Relaxed point defects in Hg2Ag3Al3Te8 (P-4)

Each is one defect in a periodic cell, named by the atoms that it adds and removes. Nearby atoms may have rearranged, and its site needn't be the most stable one. Unless it was free, the lattice is the bulk crystal's, which may come from another functional.

One interstitial H atom (Ag12Al12HHg8Te32, charge +1), loosely relaxed in r2SCAN+rVV10:
65
Lattice="-12.7607 0 0 0 -12.7607 0 -6.3804 -6.3804 12.3102" pbc="T T T"
Te -10.903 -11.442 1.416
Te -1.707 -7.863 1.591
Te -4.728 -11.221 1.68
Te -7.996 -7.919 1.715
Te -11.099 -4.828 1.684
Te -4.74 -4.815 1.67
Te -8.027 -1.55 1.667
Te -1.668 -1.602 1.691
H -11.925 -10.476 2.431
Al -3.204 -12.785 3.113
Al -9.566 -6.373 3.131
Al -3.206 -6.359 3.124
Al -9.501 -12.828 3.228
Ag -6.362 -9.586 3.2
Ag -12.758 -3.21 3.199
Ag -6.393 -3.197 3.187
Ag -13.099 -9.262 3.468
Te -4.769 -14.239 4.646
Te -14.356 -11.36 4.644
Te -4.755 -7.847 4.644
Te -11.149 -14.251 4.672
Te -7.97 -11.291 4.681
Te -11.113 -7.846 4.686
Te -14.376 -4.922 4.655
Te -7.99 -4.922 4.656
Ag -15.898 -9.565 6.079
Al -6.372 -6.392 6.131
Ag -9.548 -3.198 6.139
Ag -3.189 -3.191 6.123
Al -12.734 -12.781 6.175
Al -6.352 -12.771 6.151
Ag -9.553 -9.587 6.156
Al -12.764 -6.377 6.15
Te -14.238 -14.382 7.623
Te -7.836 -14.376 7.623
Te -11.297 -11.139 7.635
Te -4.887 -11.124 7.588
Te -14.231 -7.996 7.627
Te -7.84 -7.992 7.624
Te -11.303 -4.755 7.614
Te -4.912 -4.769 7.611
Ag -9.586 -6.38 9.049
Al -12.77 -15.956 9.137
Al -6.378 -15.968 9.122
Ag -9.571 -12.768 9.062
Ag -15.955 -12.745 9.052
Al -6.371 -9.582 9.115
Ag -15.955 -6.373 9.064
Al -12.771 -9.571 9.152
Te -14.335 -17.474 10.6
Te -8.002 -17.431 10.572
Te -17.615 -14.392 10.564
Te -11.222 -14.408 10.578
Te -14.34 -11.094 10.6
Te -7.955 -11.082 10.571
Te -17.572 -8.056 10.577
Te -11.203 -8.034 10.587
Hg -6.613 -6.534 12.095
Hg -15.853 -15.746 12.203
Hg -6.363 -12.683 12.242
Hg -9.65 -15.94 12.297
Hg -12.758 -12.734 12.26
Hg -15.959 -9.571 12.307
Hg -9.603 -9.583 12.276
Hg -12.75 -6.368 12.256

One interstitial H atom (Ag12Al12HHg8Te32, charge -1), loosely relaxed in r2SCAN+rVV10:
65
Lattice="-12.7607 0 0 0 -12.7607 0 -6.3804 -6.3804 12.3102" pbc="T T T"
Hg -3.186 -9.522 0.012
Hg -3.199 -3.139 0.023
Hg -12.643 -12.638 0.059
Hg -9.804 -9.645 0.165
Te -8.101 -7.875 1.628
Te -4.664 -4.946 1.598
Te -7.916 -1.622 1.625
Te -4.725 -11.19 1.668
Te -1.576 -7.978 1.718
Te -11.112 -4.792 1.666
Te -1.658 -1.499 1.676
Te -10.891 -11.486 1.882
Al -3.203 -12.744 3.145
Ag -12.636 -9.733 3.102
Ag -6.283 -9.372 3.064
Al -3.129 -6.4 3.137
Al -9.567 -6.323 3.138
Ag -6.268 -3.297 3.09
Ag -12.758 -3.141 3.169
Al -9.059 -13.05 3.593
Te -4.789 -14.235 4.605
Te -7.991 -10.911 4.635
Te -11.21 -7.794 4.597
Te -11.143 -14.251 4.734
H -7.978 -13.871 4.689
Te -14.382 -11.269 4.666
Te -4.711 -7.81 4.705
Te -14.384 -4.856 4.655
Te -7.99 -4.857 4.658
Al -6.838 -12.987 5.754
Al -12.772 -12.752 6.145
Al -12.825 -6.388 6.13
Al -6.387 -6.349 6.136
Ag -3.222 -15.908 6.156
Ag -3.32 -9.707 6.224
Ag -9.703 -9.412 6.216
Ag -9.648 -3.282 6.244
Te -5.135 -11.334 7.493
Te -11.314 -11.131 7.644
Te -14.29 -8.028 7.595
Te -4.93 -4.74 7.644
Te -7.95 -14.42 7.711
Te -14.248 -14.341 7.652
Te -7.828 -7.958 7.651
Te -11.372 -4.848 7.693
Ag -16.051 -12.684 9.015
Ag -9.585 -12.707 9.141
Al -12.796 -9.55 9.143
Al -6.334 -9.639 9.066
Ag -15.929 -6.357 9.093
Ag -9.545 -6.371 9.142
Al -12.806 -15.956 9.159
Al -6.391 -15.929 9.178
Te -17.562 -14.425 10.628
Te -11.222 -14.431 10.596
Te -14.403 -11.052 10.571
Te -7.941 -11.046 10.62
Te -17.633 -8.022 10.55
Te -11.228 -8.038 10.607
Te -7.916 -17.469 10.661
Te -14.404 -17.394 10.651
Hg -12.803 -19.071 12.234
Hg -12.846 -12.743 12.186
Hg -6.401 -12.745 12.262
Hg -16.025 -9.471 12.287
